Relaxed surfaces of TiVN (P4/nmm)

Miller indices refer to the conventional cell with roughly a = 3.1 Å, c = 7.2 Å. A slab's termination, or an adsorbate's site, needn't be the most stable one. Unless it was free, the lattice is the bulk crystal's, which may come from another functional.

A (110) slab (8 N, 8 Ti and 8 V atoms), relaxed in r2SCAN:
24
Lattice="4.2967 0 0 0 7.138 0 0 0 21.145" pbc="T T F"
N 2.148 1.032 7.337
V 2.148 2.961 7.342
V 0 4.177 7.342
N 0 6.106 7.337
Ti 0 1 7.49
Ti 2.148 6.138 7.49
N 0 1.014 9.491
V 0 3.021 9.472
V 2.148 4.117 9.472
N 2.148 6.124 9.491
Ti 2.148 1.094 9.553
Ti 0 6.044 9.553
Ti 0 1.094 11.592
Ti 2.148 6.044 11.592
N 2.148 1.014 11.654
V 2.148 3.021 11.673
V 0 4.117 11.673
N 0 6.124 11.654
Ti 2.148 1 13.656
Ti 0 6.138 13.656
N 0 1.032 13.808
V 0 2.961 13.803
V 2.148 4.177 13.803
N 2.148 6.106 13.808

A (110) slab with F added as an adsorbate (1 F, 16 N, 16 Ti and 16 V atoms), relaxed in r2SCAN with the first 24 atoms held:
49
Lattice="4.2967 7.138 0 -4.2967 7.138 0 0 0 21.145" pbc="T T F"
V 0 4.177 6.092
N 0 6.106 6.087
N -2.148 8.17 6.087
N 2.148 8.17 6.087
V -2.148 10.099 6.092
V 2.148 10.099 6.092
V 0 11.315 6.092
N 0 13.244 6.087
Ti 0 1 6.24
Ti -2.148 6.138 6.24
Ti 2.148 6.138 6.24
Ti 0 8.138 6.24
N 0 1.014 8.241
V 0 3.021 8.222
V -2.148 4.117 8.222
V 2.148 4.117 8.222
N -2.148 6.124 8.241
N 2.148 6.124 8.241
N 0 8.152 8.241
V 0 10.159 8.222
Ti 0 6.044 8.303
Ti -2.148 8.232 8.303
Ti 2.148 8.232 8.303
Ti 0 13.182 8.303
Ti -0.002 1.094 10.338
Ti -2.145 6.032 10.332
Ti 2.146 6.047 10.337
Ti 0.004 8.234 10.341
V 0.008 4.106 10.435
N 0 6.123 10.399
N -2.149 8.14 10.394
N 2.147 8.161 10.416
V -2.15 10.15 10.415
V -0.01 11.251 10.421
N -0.001 13.26 10.395
V 2.147 10.169 10.451
Ti 0.002 6.152 12.391
Ti -2.156 8.131 12.388
Ti 2.163 8.158 12.43
Ti 0.001 13.264 12.389
N 0.028 0.99 12.533
V 0.004 2.928 12.54
V 2.139 4.198 12.537
N -2.15 6.086 12.541
V -0.064 10.117 12.523
V -2.151 4.182 12.622
N 2.144 6.128 12.554
N -0.016 8.179 12.559
F 2.508 9.795 13.837

A (110) slab with F added as an adsorbate (1 F, 16 N, 16 Ti and 16 V atoms), relaxed in r2SCAN with the first 24 atoms held:
49
Lattice="4.2967 7.138 0 -4.2967 7.138 0 0 0 21.145" pbc="T T F"
V 0 4.177 6.092
N 0 6.106 6.087
N -2.148 8.17 6.087
N 2.148 8.17 6.087
V -2.148 10.099 6.092
V 2.148 10.099 6.092
V 0 11.315 6.092
N 0 13.244 6.087
Ti 0 1 6.24
Ti -2.148 6.138 6.24
Ti 2.148 6.138 6.24
Ti 0 8.138 6.24
N 0 1.014 8.241
V 0 3.021 8.222
V -2.148 4.117 8.222
V 2.148 4.117 8.222
N -2.148 6.124 8.241
N 2.148 6.124 8.241
N 0 8.152 8.241
V 0 10.159 8.222
Ti 0 6.044 8.303
Ti -2.148 8.232 8.303
Ti 2.148 8.232 8.303
Ti 0 13.182 8.303
Ti 0.004 1.096 10.339
Ti -2.148 6.047 10.336
Ti 2.148 6.033 10.331
Ti -0.004 8.234 10.339
V -0.01 4.109 10.429
N 0 6.123 10.397
N 2.148 8.141 10.394
N -2.148 8.162 10.415
V -2.148 10.169 10.449
V 2.148 10.151 10.414
V 0.01 11.247 10.429
N 0 13.261 10.397
Ti 0.003 6.14 12.39
Ti 2.148 8.134 12.387
Ti -2.148 8.157 12.43
Ti -0.003 13.278 12.39
N -0.02 1.018 12.546
V -0.034 2.958 12.531
V -2.148 4.2 12.533
N 2.148 6.089 12.54
N 0.02 8.156 12.546
V 0.034 10.096 12.531
V 2.148 4.181 12.62
N -2.148 6.126 12.553
F -2.148 9.769 13.841

A (110) slab with F added as an adsorbate (1 F, 16 N, 16 Ti and 16 V atoms), relaxed in r2SCAN with the first 24 atoms held:
49
Lattice="4.2967 7.138 0 -4.2967 7.138 0 0 0 21.145" pbc="T T F"
V 0 4.177 6.092
N 0 6.106 6.087
N -2.148 8.17 6.087
N 2.148 8.17 6.087
V -2.148 10.099 6.092
V 2.148 10.099 6.092
V 0 11.315 6.092
N 0 13.244 6.087
Ti 0 1 6.24
Ti -2.148 6.138 6.24
Ti 2.148 6.138 6.24
Ti 0 8.138 6.24
N 0 1.014 8.241
V 0 3.021 8.222
V -2.148 4.117 8.222
V 2.148 4.117 8.222
N -2.148 6.124 8.241
N 2.148 6.124 8.241
N 0 8.152 8.241
V 0 10.159 8.222
Ti 0 6.044 8.303
Ti -2.148 8.232 8.303
Ti 2.148 8.232 8.303
Ti 0 13.182 8.303
Ti -0.001 1.104 10.335
Ti -2.148 6.041 10.332
Ti 2.15 6.034 10.335
Ti 0 8.235 10.332
N 0.001 6.118 10.393
N 2.149 8.145 10.396
N -2.15 8.158 10.393
V 2.147 10.151 10.416
V 0.002 11.263 10.416
N 0 13.269 10.396
V 0.001 4.101 10.463
V -2.149 10.175 10.463
Ti -0.013 6.171 12.369
Ti -2.135 8.104 12.369
Ti 2.139 8.144 12.39
Ti 0.009 13.27 12.39
N -0.003 1.019 12.536
V -2.162 4.164 12.529
N 2.151 6.119 12.536
V 0.014 10.112 12.529
V -0.01 2.914 12.649
V 2.159 4.224 12.649
N -2.146 6.099 12.555
N -0.002 8.177 12.555
F 1.074 3.569 14.13
